Relaxed structures: Fm-3m HoAs(100) on C2/c Y2SiO5(10-1)

10 cells of HoAs(100) on 2 of Y2SiO5(10-1), with [021] along [101]; the film is strained by +4.0% and −3.1% in the plane and +0.2% along its normal. The learned potential PET-MAD placed the film on the substrate, for up to three pairs of terminations. DFT then relaxed up to 6 Å on each side of the interface, with the rest of the substrate held and the rest of the film rigid, and the same atoms of each slab alone.

The interface (40 As, 40 Ho, 160 O, 32 Si and 64 Y atoms), relaxed in r2SCAN+rVV10:
336
Lattice="0 12.4875 0 -13.4079 0 0 0 0 44.8" pbc="T T F"
O -9.46 6.205 7.047
O -2.756 6.205 7.047
O -7.301 12.444 7.05
O -0.597 12.444 7.05
O -12.034 5.324 7.486
O -5.33 5.324 7.486
O -11.432 11.562 7.484
O -4.728 11.562 7.484
Y -7.505 5.537 7.634
Y -0.8 5.537 7.634
Y -9.258 11.778 7.63
Y -2.554 11.778 7.63
Si -10.624 5.902 8.115
Si -3.92 5.902 8.115
Si -12.84 12.144 8.117
Si -6.136 12.144 8.117
O -7.407 3.556 8.24
O -0.704 3.556 8.24
O -9.353 9.799 8.241
O -2.649 9.799 8.241
Y -11.947 3.179 8.748
Y -5.243 3.179 8.748
Y -11.516 9.421 8.748
Y -4.812 9.421 8.748
O -12.511 0.965 9.055
O -5.807 0.965 9.055
O -10.191 4.616 9.056
O -3.487 4.616 9.056
O -10.945 7.208 9.058
O -4.24 7.208 9.058
O -13.268 10.86 9.062
O -6.564 10.86 9.062
O -7.731 5.846 9.773
O -1.027 5.846 9.773
O -9.031 12.091 9.769
O -2.327 12.091 9.769
O -10.101 2.072 9.889
O -3.397 2.072 9.889
O -13.364 8.314 9.89
O -6.66 8.314 9.89
Y -8.448 3.655 10.168
Y -1.744 3.655 10.168
Y -8.31 9.901 10.168
Y -1.606 9.901 10.168
Si -9.475 0.823 10.72
Si -2.771 0.823 10.72
O -12.797 3.321 10.678
O -6.093 3.321 10.678
Si -7.286 7.066 10.724
Si -0.582 7.066 10.724
O -10.667 9.565 10.679
O -3.963 9.565 10.679
Y -12.61 1.146 11.345
Y -5.906 1.146 11.345
Y -10.854 7.391 11.347
Y -4.15 7.391 11.347
O -8.174 1.468 11.48
O -1.47 1.468 11.48
O -8.587 7.712 11.482
O -1.883 7.712 11.482
O -10.54 0.327 11.839
O -3.836 0.327 11.839
O -12.926 6.572 11.845
O -6.222 6.572 11.845
O -10.487 5.271 12.081
O -3.783 5.271 12.081
O -12.979 11.515 12.081
O -6.275 11.515 12.081
O -8.118 4.165 12.484
O -1.414 4.165 12.484
O -8.642 10.408 12.484
O -1.938 10.408 12.484
Y -12.559 4.43 12.556
Y -5.855 4.43 12.556
Y -10.905 10.674 12.556
Y -4.201 10.674 12.556
Si -9.445 4.789 13.228
Si -2.741 4.789 13.228
Si -7.315 11.032 13.228
Si -0.611 11.032 13.228
O -12.759 2.274 13.299
O -6.055 2.274 13.299
O -10.705 8.518 13.299
O -4.001 8.518 13.299
Y -8.346 1.943 13.779
Y -1.642 1.943 13.779
Y -8.414 8.187 13.779
Y -1.71 8.187 13.779
O -10.065 3.474 13.97
O -3.361 3.474 13.97
O -13.399 9.718 13.97
O -6.695 9.718 13.97
O -9.074 6.005 14.221
O -2.37 6.005 14.221
O -7.686 12.249 14.221
O -0.982 12.249 14.221
O -12.426 4.715 14.808
O -5.722 4.715 14.808
O -11.038 10.959 14.808
O -4.334 10.959 14.808
O -10.047 1.002 15.059
O -3.344 1.002 15.059
O -6.713 7.246 15.059
O -0.009 7.246 15.059
Y -11.765 2.533 15.25
Y -5.062 2.533 15.25
Y -11.698 8.777 15.25
Y -4.994 8.777 15.25
O -7.353 2.202 15.73
O -0.649 2.202 15.73
O -9.407 8.446 15.73
O -2.703 8.446 15.73
Si -12.797 5.932 15.801
Si -6.093 5.932 15.801
Si -10.667 12.175 15.801
Si -3.963 12.175 15.801
Y -7.553 0.046 16.473
Y -0.849 0.046 16.473
O -11.994 0.312 16.545
O -5.29 0.312 16.545
Y -9.207 6.29 16.473
Y -2.503 6.29 16.473
O -11.47 6.556 16.545
O -4.766 6.556 16.545
O -7.142 5.444 16.948
O -0.438 5.444 16.948
O -9.618 11.688 16.948
O -2.914 11.688 16.948
O -9.618 4.157 17.148
O -2.914 4.157 17.148
O -7.142 10.4 17.148
O -0.438 10.4 17.148
O -11.994 3.046 17.55
O -5.29 3.046 17.55
Y -7.553 3.311 17.622
Y -0.849 3.311 17.622
O -11.47 9.289 17.55
O -4.766 9.289 17.55
Y -9.207 9.555 17.622
Y -2.503 9.555 17.622
Si -10.667 3.669 18.294
Si -3.963 3.669 18.294
Si -12.797 9.913 18.294
Si -6.093 9.913 18.294
O -7.353 1.155 18.365
O -0.649 1.155 18.365
O -9.407 7.399 18.365
O -2.703 7.399 18.365
Y -11.765 0.824 18.845
Y -5.062 0.824 18.845
Y -11.698 7.068 18.845
Y -4.994 7.068 18.845
O -10.047 2.355 19.037
O -3.344 2.355 19.037
O -6.713 8.599 19.037
O -0.009 8.599 19.037
O -11.038 4.886 19.287
O -4.334 4.886 19.287
O -12.426 11.13 19.287
O -5.722 11.13 19.287
O -7.686 3.596 19.874
O -0.982 3.596 19.874
O -9.074 9.84 19.874
O -2.37 9.84 19.874
O -13.399 6.127 20.125
O -6.695 6.127 20.125
O -10.065 12.37 20.125
O -3.361 12.37 20.125
Y -8.346 1.414 20.316
Y -1.642 1.414 20.316
Y -8.414 7.658 20.316
Y -1.71 7.658 20.316
O -12.759 1.083 20.796
O -6.055 1.083 20.796
O -10.705 7.327 20.796
O -4.001 7.327 20.796
Si -7.315 4.812 20.867
Si -0.611 4.812 20.867
Si -9.445 11.056 20.867
Si -2.741 11.056 20.867
Y -4.203 5.127 21.511
Y -12.579 11.395 21.517
Y -10.847 5.203 21.591
O -1.955 5.424 21.591
O -8.614 5.468 21.638
Y -5.885 11.425 21.568
O -1.413 11.657 21.636
O -8.149 11.704 21.659
O -10.551 10.531 21.924
O -12.936 4.349 21.995
O -6.242 4.283 21.963
O -6.272 9.134 21.99
O -3.833 10.566 21.983
O -12.989 9.149 22.143
O -10.489 2.994 22.247
O -3.818 2.921 22.322
O -1.459 1.79 22.55
O -1.953 8.123 22.517
Y -10.909 8.484 22.636
O -8.168 1.841 22.688
Y -12.587 2.226 22.657
Y -5.894 2.228 22.735
O -8.623 8.17 22.671
Y -4.219 8.426 22.656
Si -7.28 8.887 23.227
Si -0.663 8.757 23.287
O -12.573 0.086 23.392
Si -2.646 2.538 23.374
Si -9.386 2.677 23.386
O -4.171 6.234 23.383
O -5.956 0.127 23.532
O -10.659 6.442 23.513
Y -2.001 6.132 23.891
O -7.435 10.287 23.998
Y -1.337 12.311 24.012
O -2.135 3.894 24.072
Y -8.181 12.335 24.085
O -8.918 4.005 24.159
Y -8.429 6.143 24.197
O -1.023 10.062 24.154
O -0.183 7.495 24.26
O -6.661 7.862 24.364
O -3.086 1.465 24.562
O -9.949 1.686 24.576
O -10.028 11.335 24.694
O -13.364 2.282 24.783
O -3.525 8.327 24.77
O -11.501 8.998 24.827
O -5.954 2.451 24.999
O -11.67 4.33 25.123
O -6.602 5.136 25.145
Y -11.694 6.577 25.414
Y -11.694 0.323 25.487
Si -10.371 9.973 25.534
O -4.126 10.832 25.52
Y -5.093 0.305 25.569
Y -4.839 6.496 25.56
Si -12.771 3.354 25.83
O -2.821 5.775 25.805
O -0.26 12.005 25.79
O -9.107 9.056 25.857
Si -6.298 3.739 25.957
Si -3.647 9.362 26.024
Y -6.996 9.643 26.12
Y -9.825 3.632 26.229
Y -2.585 3.753 26.219
O -9.622 6.023 26.181
Y -0.075 9.923 26.194
O -6.939 11.833 26.298
O -0.374 4.419 26.546
O -4.841 4.131 26.696
O -11.295 10.698 26.703
O -11.865 2.32 26.768
O -7.659 3.346 26.801
O -4.994 8.574 26.755
O -2.206 9.388 26.809
Ho -9.462 6.752 28.346
As -12.337 7.926 28.301
As -9.584 0.613 28.741
Ho -0.29 5.428 28.746
As -5.433 1.698 28.813
As -8.151 9.301 28.835
Ho -6.954 11.86 28.79
As -1.649 2.945 28.916
As -10.789 4.329 28.914
As -6.861 5.675 28.904
As -2.914 6.688 28.94
Ho -10.925 10.541 28.875
As -0.206 11.707 28.922
Ho -12.204 1.81 28.953
Ho -8.018 3.043 28.995
Ho -4.382 4.316 29.035
Ho -5.461 8.098 29.015
Ho -1.758 9.246 28.997
As -4.29 10.645 29.022
Ho -2.843 0.483 29.165
Ho -9.559 0.536 31.745
As -0.168 5.519 31.696
As -9.59 6.812 31.722
Ho -8.232 9.272 31.75
As -12.25 1.794 31.805
Ho -5.556 1.763 31.796
As -8.202 3.037 31.818
Ho -1.523 3.038 31.803
Ho -10.888 4.316 31.754
As -4.239 4.266 31.847
Ho -6.925 5.573 31.786
Ho -2.867 6.76 31.799
Ho -12.226 7.993 31.757
As -1.514 9.246 31.833
As -10.905 10.5 31.76
Ho -4.245 10.525 31.834
Ho -0.15 11.737 31.793
As -6.927 11.789 31.773
As -2.851 0.529 31.876
As -5.545 8.042 31.85
As -9.569 0.532 34.646
As -5.547 1.781 34.646
As -1.524 3.03 34.646
As -10.91 4.278 34.646
As -6.888 5.527 34.646
As -2.865 6.776 34.646
As -12.251 8.025 34.646
As -8.228 9.273 34.646
As -4.206 10.522 34.646
As -0.184 11.771 34.646
Ho -2.864 0.532 34.676
Ho -12.249 1.781 34.676
Ho -8.227 3.03 34.676
Ho -4.205 4.278 34.676
Ho -0.182 5.527 34.676
Ho -9.568 6.776 34.676
Ho -5.545 8.024 34.676
Ho -1.523 9.273 34.676
Ho -10.909 10.522 34.676
Ho -6.886 11.771 34.676
Ho -9.57 0.535 37.471
Ho -5.548 1.784 37.471
Ho -1.526 3.033 37.471
Ho -10.911 4.282 37.471
Ho -6.889 5.53 37.471
Ho -2.866 6.779 37.471
Ho -12.252 8.028 37.471
Ho -8.23 9.277 37.471
Ho -4.207 10.525 37.471
Ho -0.185 11.774 37.471
As -2.864 0.534 37.618
As -12.25 1.782 37.618
As -8.227 3.031 37.618
As -4.205 4.28 37.618
As -0.182 5.529 37.618
As -9.568 6.777 37.618
As -5.546 8.026 37.618
As -1.523 9.275 37.618
As -10.909 10.524 37.618
As -6.886 11.772 37.618

The strained slab of Fm-3m HoAs(100) alone (40 As and 40 Ho atoms), relaxed in r2SCAN+rVV10:
80
Lattice="0 12.4875 0 -13.4079 0 0 0 0 22.4" pbc="T T F"
As -9.54 0.514 6.849
As -5.517 1.762 6.849
As -1.495 3.011 6.849
As -10.881 4.26 6.849
As -6.858 5.509 6.849
As -2.836 6.757 6.849
As -12.221 8.006 6.849
As -8.199 9.255 6.849
As -4.177 10.504 6.849
As -0.154 11.752 6.849
Ho -2.836 0.514 7.016
Ho -12.222 1.763 7.016
Ho -8.2 3.011 7.016
Ho -4.177 4.26 7.016
Ho -0.155 5.509 7.016
Ho -9.54 6.758 7.016
Ho -5.518 8.006 7.016
Ho -1.496 9.255 7.016
Ho -10.881 10.504 7.016
Ho -6.859 11.753 7.016
Ho -9.54 0.514 9.762
As -2.836 0.513 9.805
As -12.222 1.762 9.805
Ho -5.518 1.762 9.762
As -8.199 3.011 9.805
Ho -1.495 3.011 9.762
Ho -10.881 4.26 9.762
As -4.177 4.26 9.805
Ho -6.858 5.509 9.762
As -0.154 5.508 9.805
As -9.54 6.757 9.805
Ho -2.836 6.757 9.762
Ho -12.222 8.006 9.762
As -5.518 8.006 9.805
Ho -8.199 9.255 9.762
As -1.495 9.255 9.805
As -10.881 10.503 9.805
Ho -4.177 10.504 9.762
As -6.858 11.752 9.805
Ho -0.154 11.752 9.762
As -9.541 0.513 12.638
As -5.518 1.762 12.638
As -1.496 3.011 12.638
As -10.881 4.259 12.638
As -6.859 5.508 12.638
As -2.837 6.757 12.638
As -12.222 8.006 12.638
As -8.2 9.254 12.638
As -4.177 10.503 12.638
As -0.155 11.752 12.638
Ho -2.835 0.513 12.668
Ho -12.221 1.762 12.668
Ho -8.198 3.01 12.668
Ho -4.176 4.259 12.668
Ho -0.154 5.508 12.668
Ho -9.539 6.757 12.668
Ho -5.517 8.005 12.668
Ho -1.494 9.254 12.668
Ho -10.88 10.503 12.668
Ho -6.857 11.752 12.668
Ho -9.542 0.516 15.463
Ho -5.519 1.765 15.463
Ho -1.497 3.014 15.463
Ho -10.883 4.263 15.463
Ho -6.86 5.511 15.463
Ho -2.838 6.76 15.463
Ho -12.223 8.009 15.463
Ho -8.201 9.258 15.463
Ho -4.178 10.506 15.463
Ho -0.156 11.755 15.463
As -2.835 0.515 15.61
As -12.221 1.763 15.61
As -8.198 3.012 15.61
As -4.176 4.261 15.61
As -0.154 5.51 15.61
As -9.539 6.758 15.61
As -5.517 8.007 15.61
As -1.494 9.256 15.61
As -10.88 10.505 15.61
As -6.858 11.753 15.61

The interface (40 As, 40 Ho, 160 O, 32 Si and 64 Y atoms), relaxed in r2SCAN+rVV10:
336
Lattice="0 12.4875 0 -13.4079 0 0 0 0 44.8" pbc="T T F"
O -13.013 9.418 7.146
O -6.309 9.418 7.146
O -10.424 3.178 7.172
O -3.72 3.178 7.172
O -11.624 0.654 7.308
O -4.92 0.654 7.308
O -11.823 6.897 7.312
O -5.119 6.897 7.312
Y -11.698 4.808 7.872
Y -4.994 4.808 7.872
Y -11.753 11.051 7.866
Y -5.049 11.051 7.866
Si -10.818 1.858 8.022
Si -4.114 1.858 8.022
Si -12.64 8.102 8.01
Si -5.936 8.102 8.01
O -7.081 4.35 8.101
O -0.377 4.35 8.101
O -9.669 10.589 8.102
O -2.965 10.589 8.102
Y -7.441 2.315 8.816
Y -0.737 2.315 8.816
O -7.265 7.563 8.837
O -0.561 7.563 8.837
Y -9.325 8.552 8.818
Y -2.621 8.552 8.818
O -9.497 1.316 8.859
O -2.793 1.316 8.859
O -11.886 2.506 9.136
O -5.182 2.506 9.136
O -11.584 8.751 9.137
O -4.88 8.751 9.137
O -7.081 0.091 9.504
O -0.377 0.091 9.504
O -9.677 6.327 9.504
O -2.973 6.327 9.504
Y -7.578 5.545 9.907
Y -0.874 5.545 9.907
Y -9.175 11.784 9.912
Y -2.471 11.784 9.912
O -12.025 5.298 10.084
O -5.321 5.298 10.084
O -11.437 11.54 10.08
O -4.733 11.54 10.08
O -7.439 3.351 10.698
O -0.736 3.351 10.698
Si -10.657 5.924 10.744
Si -3.953 5.924 10.744
O -9.323 9.591 10.699
O -2.619 9.591 10.699
Si -12.803 12.168 10.74
Si -6.099 12.168 10.74
Y -11.762 3.095 11.274
Y -5.058 3.095 11.274
Y -11.702 9.342 11.274
Y -4.998 9.342 11.274
O -10.036 4.613 11.479
O -3.332 4.613 11.479
O -6.728 10.858 11.471
O -0.025 10.858 11.471
O -12.49 0.916 11.71
O -5.786 0.916 11.71
O -10.968 7.162 11.71
O -4.264 7.162 11.71
O -7.665 5.852 12.228
O -0.961 5.852 12.228
O -9.094 12.095 12.23
O -2.389 12.095 12.23
O -10.065 2.121 12.515
O -3.361 2.121 12.515
O -13.399 8.365 12.515
O -6.695 8.365 12.515
Y -8.346 3.652 12.706
Y -1.642 3.652 12.706
Y -8.414 9.896 12.706
Y -1.71 9.896 12.706
O -12.759 3.321 13.186
O -6.055 3.321 13.186
O -10.705 9.565 13.186
O -4.001 9.565 13.186
Si -9.445 0.807 13.258
Si -2.741 0.807 13.258
Si -7.315 7.051 13.258
Si -0.611 7.051 13.258
Y -12.559 1.166 13.929
Y -5.855 1.166 13.929
Y -10.905 7.409 13.929
Y -4.201 7.409 13.929
O -8.118 1.431 14.001
O -1.414 1.431 14.001
O -8.642 7.675 14.001
O -1.938 7.675 14.001
O -10.494 0.32 14.404
O -3.79 0.32 14.404
O -12.97 6.564 14.404
O -6.266 6.564 14.404
O -10.494 5.276 14.604
O -3.79 5.276 14.604
O -12.97 11.52 14.604
O -6.266 11.52 14.604
O -8.118 4.165 15.006
O -1.414 4.165 15.006
O -8.642 10.408 15.006
O -1.938 10.408 15.006
Y -12.559 4.43 15.079
Y -5.855 4.43 15.079
Y -10.905 10.674 15.079
Y -4.201 10.674 15.079
O -12.759 2.274 15.822
O -6.055 2.274 15.822
Si -9.445 4.789 15.75
Si -2.741 4.789 15.75
O -10.705 8.518 15.822
O -4.001 8.518 15.822
Si -7.315 11.032 15.75
Si -0.611 11.032 15.75
Y -8.346 1.943 16.302
Y -1.642 1.943 16.302
Y -8.414 8.187 16.302
Y -1.71 8.187 16.302
O -10.065 3.474 16.493
O -3.361 3.474 16.493
O -13.399 9.718 16.493
O -6.695 9.718 16.493
O -9.074 6.005 16.744
O -2.37 6.005 16.744
O -7.686 12.249 16.744
O -0.982 12.249 16.744
O -12.426 4.715 17.331
O -5.722 4.715 17.331
O -11.038 10.959 17.331
O -4.334 10.959 17.331
O -10.047 1.002 17.581
O -3.344 1.002 17.581
O -6.713 7.246 17.581
O -0.009 7.246 17.581
Y -11.765 2.533 17.773
Y -5.062 2.533 17.773
Y -11.698 8.777 17.773
Y -4.994 8.777 17.773
O -7.353 2.202 18.253
O -0.649 2.202 18.253
Si -12.797 5.932 18.324
Si -6.093 5.932 18.324
O -9.407 8.446 18.253
O -2.703 8.446 18.253
Si -10.667 12.175 18.324
Si -3.963 12.175 18.324
Y -7.553 0.046 18.995
Y -0.849 0.046 18.995
Y -9.207 6.29 18.995
Y -2.503 6.29 18.995
O -11.994 0.312 19.068
O -5.29 0.312 19.068
O -11.47 6.556 19.068
O -4.766 6.556 19.068
O -7.142 5.444 19.47
O -0.438 5.444 19.47
O -9.618 11.688 19.47
O -2.914 11.688 19.47
O -9.618 4.157 19.67
O -2.914 4.157 19.67
O -7.142 10.4 19.67
O -0.438 10.4 19.67
O -11.994 3.046 20.073
O -5.29 3.046 20.073
Y -7.553 3.311 20.145
Y -0.849 3.311 20.145
O -11.47 9.289 20.073
O -4.766 9.289 20.073
Y -9.207 9.555 20.145
Y -2.503 9.555 20.145
Si -10.667 3.669 20.817
Si -3.963 3.669 20.817
Si -12.797 9.913 20.817
Si -6.093 9.913 20.817
O -7.353 1.155 20.888
O -0.649 1.155 20.888
O -9.407 7.399 20.888
O -2.703 7.399 20.888
Y -11.765 0.824 21.368
Y -5.062 0.824 21.368
Y -11.698 7.068 21.368
Y -4.994 7.068 21.368
O -10.043 2.346 21.536
O -3.324 2.337 21.536
O -6.729 8.577 21.508
O -0.034 8.602 21.555
O -11.041 4.895 21.82
O -12.447 11.125 21.816
O -5.723 11.141 21.809
O -4.296 4.851 21.856
O -7.607 3.452 22.374
O -0.796 3.558 22.36
O -9.167 9.73 22.43
O -2.532 9.779 22.427
O -6.671 5.987 22.47
O -10.062 12.293 22.535
O -13.334 6.126 22.705
Y -8.385 1.346 22.816
Y -1.631 1.389 22.798
Y -8.344 7.573 22.794
Y -1.732 7.574 22.784
O -3.5 12.345 22.772
O -12.68 1.144 23.316
Si -7.361 4.754 23.258
Si -9.387 11.041 23.316
Si -0.6 4.786 23.365
O -4.033 7.264 23.367
O -10.668 7.49 23.404
Si -2.738 11.038 23.4
O -6.172 1.158 23.498
O -8.756 5.393 23.795
O -2.039 5.36 23.908
O -7.986 11.637 23.894
O -1.327 11.687 23.9
Y -10.983 5.365 24.122
Y -12.473 11.45 24.073
Y -5.691 11.559 24.108
Y -4.307 5.082 24.166
O -6.057 9.441 24.356
O -6.501 4.363 24.619
O -10.458 3.291 24.655
O -13.099 4.481 24.696
O -10.343 10.807 24.653
O -1.554 2.322 24.83
O -3.537 10.676 24.785
O -4.225 2.663 24.882
O -12.7 9.248 24.946
O -7.3 7.287 24.965
O -1.738 8.03 25.014
O -8.764 1.366 25.206
Y -12.669 2.221 25.209
Y -4.051 8.386 25.241
Y -10.603 8.538 25.377
Y -6.306 2.136 25.52
Si -6.946 8.756 25.533
O -13.069 0.117 25.764
Si -2.868 2.554 25.779
O -8.394 9.458 25.765
Si -9.669 2.568 25.882
O -10.104 6.521 25.917
Si -0.451 8.6 25.889
O -3.889 6.274 25.965
Y -8.168 5.637 26.064
Y -1.673 5.836 26.113
Y -8.527 11.742 26.142
Y -1.624 11.903 26.218
O -6.469 12.423 26.242
O -2.874 3.998 26.521
O -8.442 3.447 26.577
O -13.338 7.205 26.595
O -2.796 1.243 26.749
O -5.792 8.686 26.692
O -10.981 2.129 26.757
O -1.047 9.823 26.773
Ho -3.983 4.988 28.298
As -5.264 2.49 28.606
As -6.682 6.136 28.642
As -0.87 3.758 28.659
As -2.534 7.392 28.724
As -3.715 11.156 28.749
Ho -6.3 12.387 28.681
As -9.049 0.979 28.81
Ho -11.731 2.402 28.834
Ho -13.006 6.278 28.795
Ho -5.276 8.683 28.787
As -11.741 8.77 28.783
As -7.946 10.025 28.834
Ho -2.477 1.317 28.933
Ho -7.939 3.571 28.888
As -10.467 4.959 28.863
As -13.29 12.44 28.884
Ho -1.138 9.875 28.98
Ho -9.235 7.48 29.052
Ho -10.609 11.209 29.151
Ho -5.164 2.451 31.644
Ho -1.112 3.723 31.626
As -3.828 4.917 31.576
Ho -2.5 7.388 31.636
Ho -9.137 1.169 31.716
As -11.828 2.413 31.733
As -7.837 3.663 31.729
Ho -10.516 4.91 31.715
As -13.193 6.204 31.688
Ho -6.473 6.153 31.666
Ho -11.879 8.676 31.739
As -5.174 8.665 31.696
Ho -7.79 9.95 31.713
Ho -3.818 11.176 31.676
Ho -13.253 12.447 31.737
As -6.445 12.425 31.681
As -2.499 1.23 31.751
As -9.159 7.437 31.772
As -1.139 9.898 31.79
As -10.539 11.184 31.821
As -9.178 1.184 34.563
Ho -2.472 1.184 34.594
Ho -11.858 2.433 34.594
As -5.155 2.433 34.563
Ho -7.836 3.682 34.594
As -1.133 3.682 34.563
As -10.519 4.931 34.563
Ho -3.813 4.93 34.594
Ho -13.199 6.179 34.594
As -6.496 6.179 34.563
Ho -9.176 7.428 34.594
As -2.474 7.428 34.563
As -11.859 8.677 34.563
Ho -5.154 8.677 34.594
As -7.837 9.926 34.563
Ho -1.132 9.925 34.594
Ho -10.517 11.174 34.594
As -3.815 11.174 34.563
As -13.2 12.423 34.563
Ho -6.495 12.423 34.594
Ho -9.179 1.188 37.389
Ho -5.157 2.436 37.389
Ho -1.134 3.685 37.389
Ho -10.52 4.934 37.389
Ho -6.497 6.183 37.389
Ho -2.475 7.431 37.389
Ho -11.861 8.68 37.389
Ho -7.838 9.929 37.389
Ho -3.816 11.178 37.389
Ho -13.201 12.426 37.389
As -2.473 1.186 37.536
As -11.858 2.435 37.536
As -7.836 3.683 37.536
As -3.813 4.932 37.536
As -13.199 6.181 37.536
As -9.177 7.43 37.536
As -5.154 8.678 37.536
As -1.132 9.927 37.536
As -10.517 11.176 37.536
As -6.495 12.425 37.536
